Relaxed structures from a DFT study of these cases, among others:
- the reaction Al(CH3)* + F* + CH4(g) → Al(CH3)2* + HF(g) at a top Al atom (originally bonded to 5 F) on amorphous AlF3
- the reaction Al(CH3)2* + F* → Al vacancy + AlF(CH3)2(g) at a top Al atom (originally bonded to 5 F) on amorphous AlF3
- the reaction Al* + 3 F* → Al vacancy + AlF3(g) at a top Al atom (originally bonded to 5 F) on amorphous AlF3
- the reaction Al* + 3 F* + 2 CH4(g) → Al vacancy + AlF(CH3)2(g) + 2 HF(g) at a top Al atom (originally bonded to 5 F) on amorphous AlF3
- gaseous AlF(CH3)2
- the reaction Al(CH3)* + F* + Al(CH3)3(g) → Al(CH3)2* + AlF(CH3)2(g) at a top Al atom (originally bonded to 5 F) on amorphous AlF3
- the reaction Al* + 3 F* + 2 Al(CH3)3(g) → Al vacancy + 3 AlF(CH3)2(g) at a top Al atom (originally bonded to 5 F) on amorphous AlF3
- a top Al atom (originally bonded to 5 F) carrying 1 CH3 (the surface has 1 F fewer) on amorphous AlF3

They can include metastable forms and reference structures, such as a clean host or a free molecule. Learned potentials proposed many of the starting structures, and made any amorphous part.

A slab (Al26C2F76H6), relaxed in r2SCAN+rVV10 with the first 46 atoms held:
110
Lattice="11.8 0 0 0 11.8 0 0 0 30" pbc="T T F"
F 4.232 4.825 6
F 7.532 1.779 6.13
F 10.342 5.325 6.443
F 2.016 9.974 6.829
F 7.903 9.888 6.899
Al 4.697 4.267 7.444
F 6.122 3.341 7.53
Al 11.364 5.458 7.707
F 3.71 11.646 7.723
Al 7.35 1.844 7.753
F 1.009 4.67 7.779
F 11.747 7.155 7.963
F 8.115 0.281 8.149
F 3.412 3.431 8.271
Al 2.283 10.611 8.316
F 5.844 1.202 8.478
F 8.47 3.032 8.482
Al 7.776 10.323 8.475
F 5.192 5.487 8.572
F 8.336 5.902 8.649
F 10.634 9.55 8.709
F 6.002 10.549 8.81
F 1.229 0.101 8.916
F 10.462 4.67 9.047
F 7.917 8.578 9.028
F 1.334 9.37 9.172
Al 4.735 11.797 9.189
F 10.519 0.716 9.45
Al 11.653 8.364 9.37
F 3.644 1.397 9.634
Al 8.75 4.389 9.651
F 3.485 10.546 9.693
F 10.215 7.314 9.765
F 1.349 2.265 10.023
F 6.98 4.283 10.031
F 1.316 7.132 9.981
Al 8.42 7.184 9.966
Al 3.026 3.008 10.056
Al 0.193 0.911 10.197
F 8.186 10.702 10.195
F 4.612 3.821 10.345
F 2.213 4.594 10.252
F 6.625 6.798 10.317
F 7.722 1.379 10.414
Al 5.566 5.362 10.387
F 4.015 6.357 10.532
F 5.312 0.205 10.874
F 8.835 5.674 10.901
F 9.307 3.312 10.97
Al 2.286 6.213 11.127
F 11.518 9.009 11.085
F 0.595 11.419 11.334
Al 8.412 0.186 11.375
F 11.235 1.87 11.517
F 8.611 8.176 11.473
F 3.233 2.499 11.801
F 9.959 11.153 11.766
F 0.721 5.836 11.927
F 5.163 9.787 12.028
F 5.864 5.06 12.172
F 2.449 7.535 12.334
F 3.068 5.125 12.441
Al 11.437 10.215 12.393
Al 10.042 2.752 12.516
F 7.073 11.573 12.476
F 3.392 11.738 12.53
F 8.954 1.37 12.597
F 11.015 4.207 12.61
F 5.27 7.333 12.639
Al 5.243 11.491 12.587
F 10.209 6.728 12.795
F 1.343 1.846 13.08
F 7.681 6.551 13.061
F 1.124 9.495 13.089
Al 3.14 1.564 13.325
Al 8.87 7.958 13.301
F 10.201 9.275 13.253
F 4.956 1.319 13.43
Al 11.532 5.728 13.402
F 7.26 9.017 13.363
F 8.818 3.618 13.586
Al 5.475 8.862 13.575
Al 6.1 6.083 13.672
F 11.639 11.465 13.77
F 10.888 2.13 14.005
Al 2.024 8.205 14.044
F 3.731 8.846 13.987
Al 2.951 4.935 14.133
F 0.487 7.175 14.063
F 1.17 4.735 14.211
F 5.433 10.615 14.173
F 3.205 3.178 14.284
F 4.712 5.169 14.403
Al 0.518 1.105 14.489
F 2.373 0.735 14.73
F 2.776 6.566 14.716
F 7.154 5.083 14.831
F 10.398 5.263 14.791
F 5.887 7.519 14.816
Al 8.815 4.507 15.099
C 9.033 7.809 15.268
F 1.712 8.872 15.536
H 10.071 7.761 15.605
H 8.611 8.709 15.728
H 8.493 6.995 15.775
F 0.273 1.345 16.097
H 9.781 2.941 16.805
C 8.916 3.608 16.78
H 8.024 3.012 16.985
H 9.031 4.315 17.605

A slab (Al26C2F76H6), relaxed in r2SCAN+rVV10 with the first 46 atoms held:
110
Lattice="11.8 0 0 0 11.8 0 0 0 30" pbc="T T F"
F 4.232 4.825 6
F 7.532 1.779 6.13
F 10.342 5.325 6.443
F 2.016 9.974 6.829
F 7.903 9.888 6.899
Al 4.697 4.267 7.444
F 6.122 3.341 7.53
Al 11.364 5.458 7.707
F 3.71 11.646 7.723
Al 7.35 1.844 7.753
F 1.009 4.67 7.779
F 11.747 7.155 7.963
F 8.115 0.281 8.149
F 3.412 3.431 8.271
Al 2.283 10.611 8.316
F 5.844 1.202 8.478
F 8.47 3.032 8.482
Al 7.776 10.323 8.475
F 5.192 5.487 8.572
F 8.336 5.902 8.649
F 10.634 9.55 8.709
F 6.002 10.549 8.81
F 1.229 0.101 8.916
F 10.462 4.67 9.047
F 7.917 8.578 9.028
F 1.334 9.37 9.172
Al 4.735 11.797 9.189
F 10.519 0.716 9.45
Al 11.653 8.364 9.37
F 3.644 1.397 9.634
Al 8.75 4.389 9.651
F 3.485 10.546 9.693
F 10.215 7.314 9.765
F 1.349 2.265 10.023
F 6.98 4.283 10.031
F 1.316 7.132 9.981
Al 8.42 7.184 9.966
Al 3.026 3.008 10.056
Al 0.193 0.911 10.197
F 8.186 10.702 10.195
F 4.612 3.821 10.345
F 2.213 4.594 10.252
F 6.625 6.798 10.317
F 7.722 1.379 10.414
Al 5.566 5.362 10.387
F 4.015 6.357 10.532
F 5.312 0.204 10.874
F 8.835 5.674 10.901
F 9.306 3.313 10.972
Al 2.287 6.213 11.127
F 11.518 9.009 11.085
F 0.595 11.42 11.334
Al 8.412 0.186 11.375
F 11.234 1.87 11.518
F 8.61 8.176 11.473
F 3.232 2.499 11.801
F 9.959 11.153 11.767
F 0.721 5.835 11.926
F 5.163 9.786 12.028
F 5.863 5.06 12.171
F 2.449 7.535 12.334
F 3.068 5.125 12.44
Al 11.437 10.215 12.393
Al 10.042 2.752 12.517
F 7.073 11.573 12.476
F 3.392 11.737 12.53
F 8.954 1.37 12.597
F 11.015 4.207 12.61
F 5.27 7.333 12.638
Al 5.243 11.49 12.586
F 10.209 6.728 12.794
F 1.343 1.845 13.08
F 7.68 6.551 13.06
F 1.125 9.494 13.088
Al 3.14 1.564 13.325
Al 8.87 7.958 13.3
F 10.202 9.274 13.253
F 4.956 1.318 13.429
Al 11.533 5.727 13.401
F 7.26 9.016 13.365
F 8.82 3.618 13.591
Al 5.474 8.862 13.576
Al 6.099 6.082 13.672
F 11.639 11.465 13.769
F 10.888 2.129 14.006
Al 2.024 8.204 14.043
F 3.73 8.846 13.988
Al 2.951 4.935 14.133
F 0.487 7.174 14.062
F 1.171 4.735 14.211
F 5.434 10.615 14.173
F 3.204 3.178 14.284
F 4.712 5.169 14.402
Al 0.518 1.104 14.489
F 2.373 0.735 14.731
F 2.776 6.565 14.716
F 7.153 5.083 14.83
F 10.401 5.264 14.79
F 5.887 7.518 14.816
Al 8.816 4.512 15.101
C 9.033 7.804 15.267
F 1.71 8.871 15.536
H 10.07 7.73 15.606
H 8.634 8.715 15.728
H 8.471 7.003 15.772
F 0.272 1.342 16.097
H 9.778 2.95 16.812
C 8.92 3.628 16.789
H 8.024 3.045 17.01
H 9.052 4.342 17.605

A slab (Al26C2F76H6), relaxed in r2SCAN+rVV10 with the first 46 atoms held:
110
Lattice="11.8 0 0 0 11.8 0 0 0 30" pbc="T T F"
F 4.232 4.825 6
F 7.532 1.779 6.13
F 10.342 5.325 6.443
F 2.016 9.974 6.829
F 7.903 9.888 6.899
Al 4.697 4.267 7.444
F 6.122 3.341 7.53
Al 11.364 5.458 7.707
F 3.71 11.646 7.723
Al 7.35 1.844 7.753
F 1.009 4.67 7.779
F 11.747 7.155 7.963
F 8.115 0.281 8.149
F 3.412 3.431 8.271
Al 2.283 10.611 8.316
F 5.844 1.202 8.478
F 8.47 3.032 8.482
Al 7.776 10.323 8.475
F 5.192 5.487 8.572
F 8.336 5.902 8.649
F 10.634 9.55 8.709
F 6.002 10.549 8.81
F 1.229 0.101 8.916
F 10.462 4.67 9.047
F 7.917 8.578 9.028
F 1.334 9.37 9.172
Al 4.735 11.797 9.189
F 10.519 0.716 9.45
Al 11.653 8.364 9.37
F 3.644 1.397 9.634
Al 8.75 4.389 9.651
F 3.485 10.546 9.693
F 10.215 7.314 9.765
F 1.349 2.265 10.023
F 6.98 4.283 10.031
F 1.316 7.132 9.981
Al 8.42 7.184 9.966
Al 3.026 3.008 10.056
Al 0.193 0.911 10.197
F 8.186 10.702 10.195
F 4.612 3.821 10.345
F 2.213 4.594 10.252
F 6.625 6.798 10.317
F 7.722 1.379 10.414
Al 5.566 5.362 10.387
F 4.015 6.357 10.532
F 5.337 0.224 10.862
F 9.376 3.323 10.918
F 8.814 5.692 10.914
Al 2.29 6.208 11.123
F 11.509 8.976 11.103
F 0.591 11.391 11.318
Al 8.466 0.206 11.357
F 11.236 1.863 11.534
F 8.552 8.115 11.521
F 3.245 2.492 11.801
F 9.958 11.06 11.768
F 0.759 5.839 11.957
F 5.312 9.831 12.034
F 5.869 5.12 12.159
F 2.507 7.546 12.304
F 3.146 5.131 12.444
Al 11.445 10.203 12.399
F 7.127 11.577 12.47
F 3.46 11.723 12.536
F 9.024 1.321 12.579
Al 9.975 2.824 12.592
F 5.384 7.453 12.551
Al 5.315 11.548 12.58
F 11.112 4.188 12.701
F 10.218 6.686 12.873
F 1.372 1.839 13.093
F 1.143 9.485 13.079
Al 3.164 1.55 13.33
Al 8.924 7.895 13.26
F 10.195 9.198 13.294
F 4.999 1.343 13.417
F 8.781 3.672 13.44
F 7.715 6.444 13.375
Al 11.61 5.686 13.471
F 7.4 8.943 13.532
Al 6.022 6.179 13.584
Al 5.536 8.942 13.59
F 11.645 11.432 13.76
F 3.782 8.905 13.911
F 10.904 2.102 14.033
F 0.581 7.185 14.033
Al 2.091 8.213 14.007
Al 3.044 4.915 14.136
F 1.294 4.735 14.246
F 5.523 10.649 14.187
F 3.3 3.173 14.283
F 4.868 5.134 14.416
Al 0.503 1.099 14.48
F 2.419 0.723 14.723
F 2.93 6.573 14.658
F 5.814 7.534 14.792
F 10.724 5.438 15
F 9.186 7.644 15.006
H 7.79 4.655 15.234
F 1.822 8.843 15.523
F 0.323 1.224 16.107
Al 9.557 6.249 16.127
C 7.892 5.232 16.161
H 7.037 5.905 16.298
H 7.836 4.506 16.977
H 11.47 7.517 17.215
C 10.606 6.956 17.585
H 10.987 6.169 18.241
H 10.029 7.638 18.216

A slab (Al26C2F76H6), relaxed in r2SCAN+rVV10 with the first 46 atoms held:
110
Lattice="11.8 0 0 0 11.8 0 0 0 30" pbc="T T F"
F 4.232 4.825 6
F 7.532 1.779 6.13
F 10.342 5.325 6.443
F 2.016 9.974 6.829
F 7.903 9.888 6.899
Al 4.697 4.267 7.444
F 6.122 3.341 7.53
Al 11.364 5.458 7.707
F 3.71 11.646 7.723
Al 7.35 1.844 7.753
F 1.009 4.67 7.779
F 11.747 7.155 7.963
F 8.115 0.281 8.149
F 3.412 3.431 8.271
Al 2.283 10.611 8.316
F 5.844 1.202 8.478
F 8.47 3.032 8.482
Al 7.776 10.323 8.475
F 5.192 5.487 8.572
F 8.336 5.902 8.649
F 10.634 9.55 8.709
F 6.002 10.549 8.81
F 1.229 0.101 8.916
F 10.462 4.67 9.047
F 7.917 8.578 9.028
F 1.334 9.37 9.172
Al 4.735 11.797 9.189
F 10.519 0.716 9.45
Al 11.653 8.364 9.37
F 3.644 1.397 9.634
Al 8.75 4.389 9.651
F 3.485 10.546 9.693
F 10.215 7.314 9.765
F 1.349 2.265 10.023
F 6.98 4.283 10.031
F 1.316 7.132 9.981
Al 8.42 7.184 9.966
Al 3.026 3.008 10.056
Al 0.193 0.911 10.197
F 8.186 10.702 10.195
F 4.612 3.821 10.345
F 2.213 4.594 10.252
F 6.625 6.798 10.317
F 7.722 1.379 10.414
Al 5.566 5.362 10.387
F 4.015 6.357 10.532
F 5.334 0.215 10.864
F 8.826 5.693 10.907
F 9.334 3.337 10.967
Al 2.294 6.217 11.121
F 11.484 8.963 11.111
F 0.545 11.384 11.316
Al 8.454 0.195 11.358
F 8.615 8.22 11.44
F 11.235 1.88 11.517
F 3.245 2.495 11.797
F 9.923 11.023 11.802
F 0.738 5.866 11.931
F 5.305 9.809 12.029
F 5.84 5.101 12.189
F 2.488 7.557 12.299
F 3.081 5.132 12.433
Al 11.418 10.177 12.41
F 7.119 11.59 12.475
F 3.464 11.713 12.547
F 9.044 1.305 12.581
Al 10.036 2.787 12.598
F 5.281 7.396 12.643
Al 5.307 11.527 12.58
F 11.123 4.198 12.658
F 10.19 6.693 12.808
F 1.388 1.681 13.03
F 7.626 6.595 12.983
F 1.137 9.494 13.049
Al 8.866 7.921 13.184
Al 3.174 1.55 13.321
F 5.003 1.348 13.409
H 8.828 4.753 13.436
Al 11.598 5.725 13.432
F 10.172 9.16 13.358
F 7.398 8.992 13.498
Al 5.497 8.922 13.594
Al 6.051 6.15 13.701
C 8.757 3.738 13.841
F 11.62 11.384 13.78
H 7.723 3.407 13.86
F 3.736 8.946 13.915
F 11.012 2.073 14.025
F 0.524 7.224 14.008
Al 2.063 8.232 14.006
Al 2.977 4.945 14.126
F 1.228 4.762 14.243
F 5.506 10.649 14.178
F 3.212 3.179 14.253
F 4.716 5.171 14.416
Al 0.563 1.011 14.494
F 2.826 6.609 14.66
F 2.451 0.746 14.757
H 9.246 3.526 14.8
F 5.818 7.639 14.832
F 10.637 5.426 14.91
F 8.926 7.269 14.891
F 7.05 5.47 15.027
Al 8.851 5.506 15.387
F 1.755 8.9 15.5
F 0.308 1.1 16.115
C 8.886 5.161 17.276
H 8.498 4.167 17.513
H 9.891 5.226 17.696
H 8.256 5.876 17.811

A slab (Al26C2F76H6), relaxed in r2SCAN+rVV10 with the first 46 atoms held:
110
Lattice="11.8 0 0 0 11.8 0 0 0 30" pbc="T T F"
F 4.232 4.825 6
F 7.532 1.779 6.13
F 10.342 5.325 6.443
F 2.016 9.974 6.829
F 7.903 9.888 6.899
Al 4.697 4.267 7.444
F 6.122 3.341 7.53
Al 11.364 5.458 7.707
F 3.71 11.646 7.723
Al 7.35 1.844 7.753
F 1.009 4.67 7.779
F 11.747 7.155 7.963
F 8.115 0.281 8.149
F 3.412 3.431 8.271
Al 2.283 10.611 8.316
F 5.844 1.202 8.478
F 8.47 3.032 8.482
Al 7.776 10.323 8.475
F 5.192 5.487 8.572
F 8.336 5.902 8.649
F 10.634 9.55 8.709
F 6.002 10.549 8.81
F 1.229 0.101 8.916
F 10.462 4.67 9.047
F 7.917 8.578 9.028
F 1.334 9.37 9.172
Al 4.735 11.797 9.189
F 10.519 0.716 9.45
Al 11.653 8.364 9.37
F 3.644 1.397 9.634
Al 8.75 4.389 9.651
F 3.485 10.546 9.693
F 10.215 7.314 9.765
F 1.349 2.265 10.023
F 6.98 4.283 10.031
F 1.316 7.132 9.981
Al 8.42 7.184 9.966
Al 3.026 3.008 10.056
Al 0.193 0.911 10.197
F 8.186 10.702 10.195
F 4.612 3.821 10.345
F 2.213 4.594 10.252
F 6.625 6.798 10.317
F 7.722 1.379 10.414
Al 5.566 5.362 10.387
F 4.015 6.357 10.532
F 5.351 0.257 10.857
F 8.82 5.682 10.916
F 9.354 3.345 10.991
F 11.433 9.038 11.089
Al 2.251 6.171 11.204
F 0.54 11.431 11.334
Al 8.405 0.215 11.387
F 11.302 1.948 11.473
F 8.508 8.117 11.514
F 3.209 2.478 11.759
F 9.924 11.237 11.842
F 0.585 5.757 11.924
F 5.316 9.9 12.002
F 5.859 5.157 12.15
F 2.396 7.607 12.232
Al 11.411 10.224 12.417
Al 10.164 2.726 12.484
F 5.33 7.525 12.503
F 7.119 11.634 12.515
F 3.442 11.765 12.544
F 8.903 1.544 12.614
F 3.01 5.198 12.596
Al 5.276 11.595 12.582
F 10.128 6.769 12.909
F 10.558 4.328 12.959
F 1.129 9.563 13.009
F 1.337 1.756 13.055
Al 3.155 1.611 13.327
Al 8.833 7.956 13.276
F 10.111 9.277 13.262
F 5.006 1.387 13.386
F 7.619 6.478 13.425
Al 11.545 5.791 13.525
F 7.343 9.009 13.488
Al 5.891 6.257 13.567
Al 5.47 9.003 13.562
F 3.718 9.032 13.803
F 11.604 11.443 13.785
F 10.92 2.11 13.965
F 0.504 7.315 13.951
Al 2.062 8.277 13.969
F 3.244 3.165 14.141
F 1.092 4.783 14.165
F 5.488 10.703 14.175
F 4.857 5.202 14.42
Al 0.565 1.052 14.519
Al 2.92 4.953 14.468
F 2.867 6.755 14.542
F 2.395 0.749 14.745
F 5.727 7.642 14.761
F 9.074 7.78 15.023
F 10.695 5.672 15.1
H 7.891 4.723 15.392
F 1.74 9.018 15.428
F 0.197 1.205 16.103
F 2.867 4.706 16.106
Al 9.55 6.489 16.237
C 8.004 5.302 16.317
H 7.067 5.84 16.494
H 8.082 4.566 17.121
H 11.36 7.982 17.185
C 10.569 7.36 17.617
H 9.958 8.008 18.25
H 11.058 6.64 18.278
